Relaxed structures from a DFT study of interstitial W in Al5W (P6322)

They can include metastable forms and reference structures, such as a clean host or a free molecule. Learned potentials proposed many of the starting structures, and made any amorphous part.

A periodic cell (Al180W37), relaxed in r2SCAN:
217
Lattice="7.3038 -12.6506 0 -7.3038 -12.6506 0 0 0 -17.6674" pbc="T T T"
Al 0.783 -12.643 -17.659
Al 3.251 -11.22 -17.664
Al 0.813 -9.849 -17.66
Al 0.819 -7.007 -17.665
W -0.02 -22.481 -15.47
Al 2.426 -21.073 -15.472
Al -0.008 -19.676 -15.472
W -2.439 -18.279 -15.458
W 2.429 -18.264 -15.462
Al 0.001 -16.868 -15.477
Al -2.424 -15.489 -15.489
Al 2.434 -15.457 -15.48
W -4.878 -14.051 -15.475
W -0.012 -14.059 -15.454
W 4.87 -14.047 -15.468
Al -2.451 -12.634 -15.486
Al 2.429 -12.64 -15.471
Al 7.292 -12.645 -15.471
Al -4.923 -11.233 -15.505
Al -0.013 -11.236 -15.453
Al 4.861 -11.244 -15.464
W -2.437 -9.809 -15.485
W 2.422 -9.838 -15.453
Al -0.011 -8.428 -15.455
Al 4.855 -8.44 -15.476
Al -2.432 -7.009 -15.466
Al 2.42 -7.029 -15.46
W 0.001 -5.62 -15.456
Al -2.429 -4.21 -15.481
Al 2.436 -4.221 -15.466
Al 0.001 -2.804 -15.474
Al -3.279 -14.189 -13.358
Al -3.39 -11.034 -13.404
Al 1.534 -22.456 -13.261
Al -0.832 -21.081 -13.269
Al 1.604 -19.645 -13.262
Al -0.836 -18.308 -13.263
Al 4.043 -18.251 -13.256
Al 1.65 -16.861 -13.279
Al 4.084 -15.428 -13.297
Al 1.627 -14.071 -13.284
Al -0.755 -12.686 -13.262
Al 4.074 -12.663 -13.252
Al -5.652 -12.648 -13.265
Al 6.477 -11.234 -13.257
Al 4.028 -9.875 -13.258
Al -3.239 -8.358 -13.266
Al 4.023 -7.044 -13.269
Al -0.765 -4.213 -13.269
Al 1.607 -2.806 -13.264
Al -0.801 -1.413 -13.267
Al -3.225 -16.898 -13.245
Al -0.819 -15.459 -13.246
Al 1.591 -11.23 -13.239
Al -0.856 -9.881 -13.234
Al 1.623 -8.443 -13.243
Al -0.827 -7.004 -13.241
Al 1.617 -5.642 -13.245
Al -2.723 -12.495 -11.57
Al 2.407 -21.053 -11.059
W -0.027 -19.717 -11.06
Al -2.474 -18.34 -11.078
Al -0.025 -16.934 -11.05
W 2.522 -15.455 -11.128
W -4.944 -11.181 -11.081
Al 4.842 -8.473 -11.053
Al -2.365 -4.185 -11.097
W 0.033 -2.804 -11.05
Al -0.039 -22.492 -11.047
Al 2.424 -18.241 -11.031
Al -4.842 -16.851 -11.011
W -2.432 -15.405 -11.026
Al 0.125 -14.205 -11.014
Al -4.884 -14.066 -11.045
Al 4.897 -14.054 -11.046
Al 2.454 -12.656 -11.047
Al 7.301 -12.647 -11.048
W -0.062 -11.326 -10.977
W 4.863 -11.252 -11.046
Al 2.422 -9.865 -11.036
Al -2.486 -9.784 -11.046
Al -0.021 -8.452 -11.024
W -2.456 -6.981 -11.033
W 2.422 -7.048 -11.041
Al 0.026 -5.618 -11.042
Al -1.689 -13.076 -9.587
Al 0.854 -18.447 -8.854
Al -1.668 -17.26 -8.89
W 1.251 -15.915 -8.922
Al -4.14 -12.589 -8.878
Al 0.796 -23.877 -8.836
Al 0.794 -21.137 -8.848
Al -1.622 -19.825 -8.806
Al 3.478 -16.982 -8.826
Al -3.915 -15.392 -8.8
Al -6.455 -14.071 -8.834
Al 3.29 -14.135 -8.812
Al 0.851 -12.87 -8.778
Al 5.667 -12.659 -8.825
Al 3.246 -11.283 -8.815
Al -1.572 -10.845 -8.751
Al 0.886 -9.891 -8.822
Al 5.662 -9.903 -8.822
Al -4.077 -9.827 -8.831
Al 3.226 -8.463 -8.821
Al -1.64 -8.289 -8.798
Al -4.03 -7.054 -8.809
Al 0.841 -7.027 -8.822
Al 3.221 -5.686 -8.815
Al -1.526 -5.61 -8.833
Al 0.838 -4.195 -8.827
Al -1.553 -2.78 -8.828
Al -1.008 -15.014 -8.59
Al -2.385 -12.678 -6.774
Al -0.016 -16.838 -6.689
W -0.003 -22.481 -6.628
Al 2.425 -21.061 -6.599
Al -0.014 -19.676 -6.614
W -2.46 -18.325 -6.595
W 2.429 -18.246 -6.641
Al -4.86 -16.873 -6.615
Al 2.466 -15.43 -6.644
W -4.854 -14.048 -6.628
W 4.907 -14.048 -6.604
Al -7.289 -12.643 -6.62
Al 2.457 -12.649 -6.587
Al 0.021 -11.266 -6.617
Al 4.875 -11.253 -6.608
Al -4.853 -11.235 -6.627
W -2.448 -9.774 -6.578
W 2.439 -9.84 -6.603
Al 4.854 -8.462 -6.579
Al 0.009 -8.443 -6.603
Al -2.444 -6.987 -6.6
Al 2.434 -7.047 -6.606
W 0.016 -5.619 -6.619
Al -2.387 -4.197 -6.574
Al 0.031 -2.8 -6.615
Al -2.466 -15.503 -6.55
W 0.021 -14.013 -6.478
Al -0.813 -23.872 -4.414
Al -0.789 -21.076 -4.41
Al 1.611 -19.639 -4.413
Al -0.812 -18.279 -4.421
Al 4.03 -18.272 -4.406
Al -3.226 -16.883 -4.385
Al 1.624 -16.831 -4.433
Al -5.667 -15.437 -4.41
Al -0.819 -15.447 -4.393
Al 4.054 -15.436 -4.408
Al 1.632 -14.062 -4.38
Al -3.226 -14.049 -4.429
Al -5.648 -12.645 -4.419
Al -0.817 -12.62 -4.398
Al 4.092 -12.645 -4.396
Al -3.253 -11.241 -4.439
Al 1.603 -11.238 -4.406
Al -5.683 -9.851 -4.419
Al -0.82 -9.851 -4.407
Al 4.043 -9.865 -4.394
Al -3.229 -8.417 -4.399
Al 1.643 -8.436 -4.399
Al -0.825 -7.007 -4.412
Al 4.049 -7.02 -4.394
Al 1.622 -5.641 -4.411
Al -0.769 -4.212 -4.404
Al -0.807 -1.42 -4.41
Al -0.001 -22.479 -2.214
Al 2.427 -21.072 -2.21
W -0.004 -19.674 -2.204
Al -2.431 -18.274 -2.2
Al 2.428 -18.26 -2.211
Al 0.002 -16.863 -2.223
W -2.436 -15.456 -2.197
W 2.438 -15.455 -2.205
Al 4.874 -14.052 -2.201
Al -4.864 -14.049 -2.214
Al -0.005 -14.044 -2.192
Al -7.3 -12.646 -2.215
Al -2.441 -12.64 -2.219
Al 2.436 -12.642 -2.199
W -4.874 -11.233 -2.209
W 0 -11.233 -2.194
W 4.872 -11.239 -2.198
Al -2.441 -9.835 -2.211
Al 2.43 -9.835 -2.197
Al -0.003 -8.427 -2.206
Al 4.869 -8.433 -2.202
W -2.436 -7.015 -2.205
W 2.434 -7.024 -2.2
Al 0.002 -5.62 -2.205
Al -2.432 -4.211 -2.205
Al 2.433 -4.213 -2.201
W 0.003 -2.807 -2.207
Al 0.802 -23.868 -0.021
Al 0.786 -21.078 -0.007
Al -1.618 -19.661 -0.001
Al 3.253 -19.654 -0.004
Al 0.82 -18.284 -0.007
Al -1.641 -16.876 -0.012
Al 3.221 -16.864 -0.008
Al -4.052 -15.439 -0.006
Al 0.815 -15.437 -0.006
Al 5.691 -15.436 -0.005
Al -6.484 -14.066 -0.01
Al -1.618 -14.068 -0.002
Al 3.256 -14.069 -0.005
Al -4.086 -12.643 -0.013
Al 5.658 -12.646 -0.004
Al -1.621 -11.216 -0.007
Al 5.685 -9.852 -0.005
Al -4.051 -9.844 -0.013
Al -1.644 -8.421 -0.008
Al 3.217 -8.43 0.001
Al -1.609 -5.632 -0.004
Al 3.255 -5.639 0
Al 0.791 -4.213 -0.001

A periodic cell (Al180W37), relaxed in r2SCAN:
217
Lattice="7.3038 -12.6506 0 -7.3038 -12.6506 0 0 0 -17.6674" pbc="T T T"
Al 3.246 -19.665 -17.655
Al -4.053 -18.279 -17.658
Al -1.639 -16.87 -17.665
Al 3.228 -16.877 -17.652
Al 0.831 -15.441 -17.653
Al -1.608 -14.086 -17.654
Al -4.065 -12.68 -17.651
Al 0.836 -9.85 -17.653
Al -1.639 -8.422 -17.659
Al 0.835 -7.003 -17.665
Al -1.586 -22.517 -17.644
Al 0.814 -21.134 -17.598
Al -1.594 -19.696 -17.588
Al 0.827 -18.303 -17.629
Al 5.679 -15.45 -17.641
Al 3.254 -14.068 -17.636
Al 5.67 -12.664 -17.647
Al 0.807 -12.638 -17.639
Al -6.462 -11.261 -17.634
Al -1.586 -11.223 -17.64
Al 3.273 -11.22 -17.644
Al -4.021 -9.897 -17.629
Al 3.239 -8.427 -17.646
Al 0.83 -1.435 -17.648
Al -2.435 -15.47 -15.453
W 0.006 -14.062 -15.45
Al 0.008 -8.434 -15.453
Al -2.432 -7.029 -15.456
Al 2.441 -7.03 -15.451
W 0.003 -5.628 -15.456
Al -2.435 -4.228 -15.451
Al 2.437 -4.219 -15.459
Al 0.003 -2.825 -15.453
W 0.008 -22.508 -15.431
Al 0.013 -19.689 -15.418
W -2.428 -18.278 -15.442
W 2.435 -18.28 -15.445
Al -0.001 -16.875 -15.441
Al 2.434 -15.47 -15.439
W -4.862 -14.067 -15.445
W 4.869 -14.064 -15.442
Al -2.423 -12.66 -15.443
Al 2.441 -12.653 -15.438
Al -4.859 -11.263 -15.435
Al 4.877 -11.255 -15.439
Al 0.009 -11.246 -15.443
W -2.422 -9.845 -15.445
W 2.439 -9.843 -15.446
Al 4.872 -8.452 -15.424
Al -4.853 -8.446 -15.428
Al 0.003 -0.015 -15.439
Al -0.826 -7.023 -13.256
Al 1.613 -5.649 -13.254
Al -0.794 -4.225 -13.251
Al -0.781 -21.096 -13.226
Al 1.619 -19.667 -13.228
Al -0.814 -18.299 -13.235
Al -3.221 -16.875 -13.246
Al 1.642 -16.874 -13.235
Al -0.818 -15.454 -13.242
Al 4.048 -15.451 -13.24
Al -3.254 -14.085 -13.241
Al 1.617 -14.082 -13.241
Al -5.657 -12.662 -13.236
Al -0.784 -12.661 -13.24
Al 4.082 -12.655 -13.239
Al -3.25 -11.235 -13.24
Al 1.615 -11.232 -13.24
Al 6.488 -11.238 -13.233
Al -5.686 -9.872 -13.234
Al -0.816 -9.866 -13.244
Al 4.05 -9.866 -13.235
Al -3.219 -8.442 -13.241
Al 1.645 -8.439 -13.246
Al 4.049 -7.016 -13.24
Al -3.259 -5.647 -13.241
Al 1.611 -2.801 -13.249
Al -0.824 -1.431 -13.243
Al -0.018 -5.651 -11.065
Al 2.428 -4.223 -11.063
Al 0.006 -22.503 -11.031
Al -2.427 -21.088 -11.032
W 0.004 -19.691 -11.023
Al -2.414 -18.279 -11.047
Al 2.427 -18.28 -11.028
Al 0.005 -16.873 -11.017
Al 4.86 -16.876 -11.043
W -2.434 -15.472 -11.038
W 2.435 -15.466 -11.03
Al -4.871 -14.067 -11.029
Al 0.01 -14.069 -11.04
Al 4.865 -14.055 -11.037
Al -2.436 -12.659 -11.046
Al 2.439 -12.654 -11.041
W -4.864 -11.258 -11.029
W 0.001 -11.252 -11.037
W 4.874 -11.251 -11.031
Al -2.431 -9.848 -11.04
Al 2.436 -9.844 -11.04
Al -4.867 -8.447 -11.037
Al -0.001 -8.445 -11.041
W -2.442 -7.042 -11.038
W 2.43 -7.038 -11.043
W -0.012 -2.812 -11.049
Al 0.001 -0.013 -11.03
Al -4.008 -18.333 -8.903
Al -1.586 -14.062 -8.859
Al 0.679 -4.238 -8.924
Al -1.606 -22.514 -8.827
Al 0.794 -21.098 -8.823
Al -1.599 -19.666 -8.811
Al 3.239 -19.666 -8.83
Al 0.803 -18.296 -8.802
Al -1.629 -16.872 -8.816
Al 3.209 -16.878 -8.825
Al 0.816 -15.466 -8.807
Al -4.013 -15.449 -8.835
Al 5.654 -15.435 -8.844
Al 3.242 -14.073 -8.829
Al -4.075 -12.68 -8.82
Al 5.66 -12.656 -8.823
Al 0.804 -12.649 -8.844
Al -6.474 -11.246 -8.824
Al -1.599 -11.232 -8.838
Al 3.263 -11.225 -8.837
Al -4.035 -9.885 -8.839
Al 0.828 -9.855 -8.838
Al -1.639 -8.438 -8.833
Al 3.233 -8.446 -8.836
Al 0.823 -7.016 -8.839
Al -1.65 -5.666 -8.839
Al 0.835 -1.451 -8.813
Al 2.248 -4.339 -6.947
Al -2.313 -15.404 -6.654
Al -4.838 -8.494 -6.665
W 0.012 -22.531 -6.63
Al -2.432 -21.075 -6.615
Al 0.014 -19.737 -6.586
W 2.428 -18.288 -6.594
W -2.52 -18.223 -6.639
Al 4.841 -16.869 -6.644
Al 2.425 -15.448 -6.622
W 4.848 -14.051 -6.619
W 0.029 -14.015 -6.635
Al -2.403 -12.631 -6.638
Al 2.446 -12.624 -6.645
Al -4.851 -11.275 -6.622
Al 0.027 -11.229 -6.633
Al 4.877 -11.236 -6.622
W -2.413 -9.853 -6.632
W 2.443 -9.832 -6.624
Al 0.01 -8.43 -6.631
Al 2.452 -7.052 -6.624
Al -2.444 -7.049 -6.627
W -0.055 -5.646 -6.646
Al -0.067 -2.824 -6.628
Al -0.003 -0.023 -6.611
Al -0.023 -16.905 -6.504
W -4.837 -14.129 -6.549
Al -3.973 -16.251 -4.918
Al 1.624 -5.632 -4.467
Al -0.824 -23.858 -4.408
Al -0.73 -21.083 -4.415
Al 1.937 -19.858 -4.403
Al -3.128 -19.603 -4.396
Al 1.798 -16.8 -4.383
Al 4.076 -15.425 -4.393
Al -0.596 -15.219 -4.387
Al 1.708 -13.999 -4.415
Al 6.353 -13.987 -4.375
Al -3.2 -13.888 -4.36
Al -5.665 -12.599 -4.41
Al -0.746 -12.565 -4.413
Al 4.061 -12.596 -4.413
Al -3.223 -11.195 -4.404
Al 1.645 -11.191 -4.407
Al -5.659 -9.893 -4.404
Al -0.762 -9.839 -4.417
Al 4.077 -9.81 -4.407
Al -3.12 -8.491 -4.414
Al 1.688 -8.408 -4.414
Al -0.792 -7.01 -4.41
Al -3.168 -5.628 -4.432
Al -0.822 -4.228 -4.402
Al 1.265 -2.592 -4.355
W -0.087 -18.502 -4.305
Al -2.024 -17.17 -4.201
Al -4.83 -16.867 -2.321
Al 0.03 -22.528 -2.183
Al 2.395 -18.275 -2.219
Al 4.851 -16.862 -2.183
Al 0.005 -16.837 -2.21
W -2.446 -15.433 -2.244
W 2.453 -15.43 -2.176
Al -4.872 -14.069 -2.2
Al 4.848 -14.052 -2.173
Al 0.031 -14.006 -2.168
Al -7.296 -12.657 -2.176
Al -2.399 -12.627 -2.158
Al 2.453 -12.621 -2.175
W -4.844 -11.28 -2.187
W 4.879 -11.257 -2.192
W 0.023 -11.222 -2.191
Al -2.404 -9.842 -2.187
Al 2.454 -9.823 -2.195
Al 4.897 -8.488 -2.169
Al 0.019 -8.419 -2.196
W -2.463 -7.023 -2.216
W 2.466 -7.019 -2.211
Al 0.016 -5.606 -2.209
W -0.054 -2.799 -2.155
W 0.046 -19.787 -2.091
Al -2.386 -18.398 -2.094
Al -4.84 -8.521 -2.121
Al -4.054 -15.464 -0.015
Al -1.604 -5.635 -0.004
Al 0.808 -4.223 -0.009

A periodic cell (Al180W37), relaxed in r2SCAN:
217
Lattice="7.3038 -12.6506 0 -7.3038 -12.6506 0 0 0 -17.6674" pbc="T T T"
Al 5.68 -15.435 -17.656
Al -4.086 -12.658 -17.651
Al 5.653 -12.632 -17.655
Al -1.618 -11.235 -17.655
Al -4.048 -9.861 -17.653
Al 0.809 -9.856 -17.66
Al 0.785 -7.012 -17.651
Al 0.759 -4.215 -17.65
Al 0.806 -1.418 -17.656
Al 0.818 -23.88 -17.646
Al 0.799 -21.105 -17.626
Al -1.652 -19.653 -17.628
Al 0.808 -18.31 -17.597
Al -1.708 -16.875 -17.626
Al 3.222 -16.84 -17.62
Al -4.078 -15.44 -17.647
Al 0.838 -15.422 -17.638
Al -1.627 -14.079 -17.647
Al 0.782 -12.64 -17.648
Al 3.264 -11.205 -17.646
Al -1.652 -8.443 -17.647
Al 3.198 -8.426 -17.645
Al -4.044 -7.053 -17.609
Al -1.638 -5.642 -17.647
Al 3.196 -5.639 -17.634
W -0.008 -14.056 -15.45
W 4.859 -14.05 -15.459
Al 2.432 -12.645 -15.45
Al -0.009 -11.243 -15.453
Al -0.012 -2.806 -15.451
W -0.009 -22.493 -15.436
Al 2.426 -21.092 -15.43
Al -0.014 -19.687 -15.428
W -2.452 -18.266 -15.447
W 2.424 -18.273 -15.429
Al -0.017 -16.859 -15.422
Al 4.865 -16.867 -15.437
Al -2.451 -15.451 -15.439
Al 2.428 -15.455 -15.445
W -4.88 -14.051 -15.449
Al -2.442 -12.646 -15.446
Al 7.296 -12.645 -15.447
Al -4.873 -11.244 -15.444
Al 4.867 -11.235 -15.45
W -2.44 -9.842 -15.446
W 2.423 -9.837 -15.448
Al -0.01 -8.434 -15.447
Al 4.855 -8.435 -15.442
Al -2.437 -7.027 -15.436
Al 2.415 -7.028 -15.442
W -0.014 -5.619 -15.448
Al 2.416 -4.211 -15.441
Al 6.484 -14.064 -13.254
Al 4.078 -12.642 -13.253
Al 1.605 -11.215 -13.253
Al -0.821 -9.854 -13.25
Al 1.608 -22.509 -13.238
Al -0.799 -21.082 -13.228
Al 1.603 -19.654 -13.238
Al -0.832 -18.285 -13.238
Al 4.041 -18.285 -13.239
Al -3.235 -16.861 -13.244
Al 1.639 -16.858 -13.244
Al -0.829 -15.434 -13.237
Al 4.047 -15.433 -13.25
Al -3.264 -14.066 -13.24
Al 1.606 -14.063 -13.249
Al -5.664 -12.646 -13.244
Al -0.796 -12.645 -13.245
Al -3.258 -11.223 -13.242
Al 6.478 -11.22 -13.239
Al 4.042 -9.852 -13.242
Al -3.226 -8.43 -13.241
Al 1.635 -8.427 -13.242
Al -0.825 -7.005 -13.239
Al 4.038 -7.005 -13.243
Al 1.604 -5.633 -13.243
Al -0.793 -4.21 -13.244
Al 1.606 -2.784 -13.245
Al 2.434 -21.08 -11.054
Al 2.422 -18.253 -11.057
W 2.437 -15.441 -11.06
Al 4.895 -14.041 -11.065
Al 2.426 -12.62 -11.073
Al -2.412 -9.836 -11.054
Al -0.001 -22.479 -11.029
W -0.002 -19.663 -11.028
Al -2.444 -18.26 -11.049
Al -0.005 -16.857 -11.033
Al 4.873 -16.85 -11.045
W -2.441 -15.453 -11.041
Al -4.871 -14.053 -11.035
Al 0.004 -14.048 -11.036
Al -2.429 -12.651 -11.041
Al -7.291 -12.636 -11.038
W -4.865 -11.242 -11.041
W 0.005 -11.238 -11.044
W 4.87 -11.23 -11.039
Al 2.43 -9.822 -11.036
Al -0.002 -8.43 -11.037
Al 4.861 -8.424 -11.034
W -2.44 -7.023 -11.036
W 2.425 -7.022 -11.042
Al -0.009 -5.613 -11.043
Al 2.423 -4.2 -11.045
W 0 -2.793 -11.045
Al 3.255 -19.617 -8.876
Al 3.237 -16.852 -8.876
Al 3.317 -13.973 -8.932
Al -3.986 -9.914 -8.9
Al 3.211 -5.625 -8.865
Al 0.839 -23.842 -8.822
Al -1.602 -22.473 -8.823
Al 0.77 -21.045 -8.83
Al -1.627 -19.641 -8.84
Al 0.812 -18.266 -8.824
Al -1.648 -16.858 -8.846
Al -4.038 -15.453 -8.821
Al 0.83 -15.454 -8.834
Al 5.691 -15.428 -8.838
Al -6.478 -14.063 -8.825
Al -1.592 -14.085 -8.827
Al -4.066 -12.674 -8.838
Al 0.81 -12.66 -8.835
Al 5.691 -12.609 -8.842
Al -1.579 -11.24 -8.839
Al 3.27 -11.183 -8.841
Al 0.82 -9.851 -8.826
Al -1.645 -8.419 -8.829
Al 3.222 -8.399 -8.821
Al 0.793 -7.003 -8.844
Al -1.63 -5.619 -8.829
Al 0.766 -4.204 -8.847
Al -4.75 -8.54 -6.863
Al 2.582 -15.267 -6.847
W -2.558 -18.259 -6.712
W 2.45 -18.244 -6.674
W 4.92 -13.983 -6.653
Al 2.376 -4.212 -6.654
W 0.029 -22.415 -6.58
Al -2.431 -21.044 -6.619
Al -0.019 -16.904 -6.58
Al 4.847 -16.864 -6.59
Al -2.416 -15.477 -6.611
W -4.859 -14.059 -6.611
W 0.039 -14.082 -6.588
Al -2.409 -12.675 -6.636
Al -7.278 -12.611 -6.625
Al 2.468 -12.574 -6.644
Al -4.832 -11.276 -6.631
Al 0.02 -11.252 -6.624
Al 4.896 -11.196 -6.628
W -2.399 -9.875 -6.649
W 2.439 -9.811 -6.62
Al -0.025 -8.425 -6.627
Al -2.462 -6.994 -6.598
Al 2.376 -7.011 -6.638
W -0.031 -5.616 -6.628
Al -0.019 -2.795 -6.629
Al -0.025 -19.585 -6.549
Al 1.804 -20.195 -4.756
Al 1.824 -16.227 -4.827
Al -1.346 -18.286 -4.5
Al -0.785 -21.054 -4.354
Al 3.804 -18.265 -4.351
Al -3.391 -16.793 -4.422
Al 4.17 -15.338 -4.416
Al -3.246 -14.072 -4.402
Al 1.599 -13.81 -4.357
Al -5.643 -12.694 -4.395
Al -0.819 -12.651 -4.421
Al 4.099 -12.602 -4.416
Al -3.231 -11.257 -4.413
Al 1.627 -11.154 -4.407
Al 6.474 -11.21 -4.407
Al -5.665 -10.027 -4.401
Al -0.807 -9.873 -4.421
Al 4.046 -9.837 -4.407
Al -3.133 -8.501 -4.422
Al 1.575 -8.422 -4.41
Al 3.878 -7.059 -4.427
Al -0.872 -6.979 -4.412
Al 1.556 -5.631 -4.413
Al -0.825 -4.22 -4.421
Al 1.561 -2.788 -4.412
Al -0.795 -1.378 -4.42
Al -0.77 -15.514 -4.344
W 0.919 -18.171 -3.864
W 2.425 -15.473 -2.255
Al -0.005 -25.289 -2.188
Al 0.013 -22.491 -2.19
Al -2.558 -18.278 -2.177
Al 4.87 -16.852 -2.2
W -2.485 -15.456 -2.187
Al -4.883 -14.062 -2.192
Al -0.013 -14.041 -2.182
Al 4.86 -14.03 -2.196
Al -2.443 -12.666 -2.186
W -4.863 -11.271 -2.181
W 0.003 -11.263 -2.211
W 4.866 -11.226 -2.197
Al -2.433 -9.858 -2.194
Al 2.421 -9.822 -2.192
Al -4.869 -8.45 -2.226
Al -0.027 -8.435 -2.198
Al 4.823 -8.415 -2.195
W -2.43 -7.046 -2.184
W 2.372 -7.027 -2.184
Al -0.039 -5.623 -2.196
Al 2.368 -4.206 -2.175
W -0.03 -2.804 -2.205
W -0.038 -19.691 -2.109
Al 2.46 -12.62 -2.149
Al 2.567 -18.298 -2.035
Al -0.123 -16.781 -2.047
Al -1.605 -22.472 0.001
Al 3.249 -14.074 0.001
